Triclinic ZnIn3PTe2Se2 from first principles

ZnIn3PTe2Se2 was built from ZnIn3AsTe4 (P1; itself a constructed crystal) by replacing As by P, then replacing 50% of the Te by Se in an ordered pattern.

Method
HSE06: hybrid DFT (our DFT code), gave the structure
r2SCAN: meta-GGA DFT (our DFT code), relaxed for itself

Computing times, on virtual CPUs of a shared Intel Xeon server
Method | k-points | One run
HSE06 (our DFT code) | 3×2×2 | 5.7 min on 1 CPU
r2SCAN (our DFT code) | 5×4×4 | 3.8 min on 2 CPUs
r2SCAN+rVV10+SOC (our DFT code) | 5×4×4 | 6 min on 4 CPUs
DSH (VASP) | 3×2×2 | not given
One run is the wall time to compute the 9-atom cell from scratch, at fixed geometry with those k-points, plus any analysis of its bands, orbitals and charges, which differs between methods. One run of DSH (VASP) leaves out the run for its permittivity. Semilocal runs correct the energies, forces and stresses of HSE06 (our DFT code) for a coarse k-mesh, and a single run's time leaves them out.

Spin-orbit coupling is left out of the properties listed below, though the crystal holds Te. The formation energy's elemental references include orthorhombic P. The HSE06 k-mesh is coarse, which can put its gap about 0.05 eV off.

Structure
The crystal is triclinic (P1). Its primitive cell in JSON:
{"lattice_angstrom": [[5.9544, -0.0013, -0.0007], [2.9713, 6.63, 0.0014], [2.9728, 0.0051, 6.8208]], "species": ["Zn", "P", "In", "In", "In", "Te", "Te", "Se", "Se"], "fractional": [[0.9996, 0.9956, 0.9932], [0.6721, 0.2789, 0.9063], [0.2176, 0.3932, 0.18], [0.6079, 0.1835, 0.6211], [0.7872, 0.5905, 0.8154], [0.0889, 0.0539, 0.2999], [0.2674, 0.5289, 0.4934], [0.4329, 0.8908, 0.7081], [0.8469, 0.7063, 0.1032]]}

Stability
At 0 K, HSE06 finds no imaginary vibration at the zone centre. Its HSE06 energy of mixing from ZnIn3PTe4 and ZnIn3PSe4 in the P1 structure is +6 meV/atom.

Properties
Property | Method and value
Band gap (eV) | HSE06 gives 1.57, r2SCAN gives 1.20
Formation energy (eV/atom) | HSE06 gives −0.548, r2SCAN gives −0.565
Volume per atom (Å³) | HSE06 gives 29.92, r2SCAN gives 29.80
Harmonic-mean electron mass (m_e) | r2SCAN gives 0.123

In HSE06 the gap is direct. Local-orbital LDA in the program CP2K disagrees on the band gap, giving 0.61 eV. BEEF-vdW typically makes a semiconductor's gap 0.9 eV too narrow. BEEF-vdW in the program VASP disagrees on the band gap, giving 0.66 eV.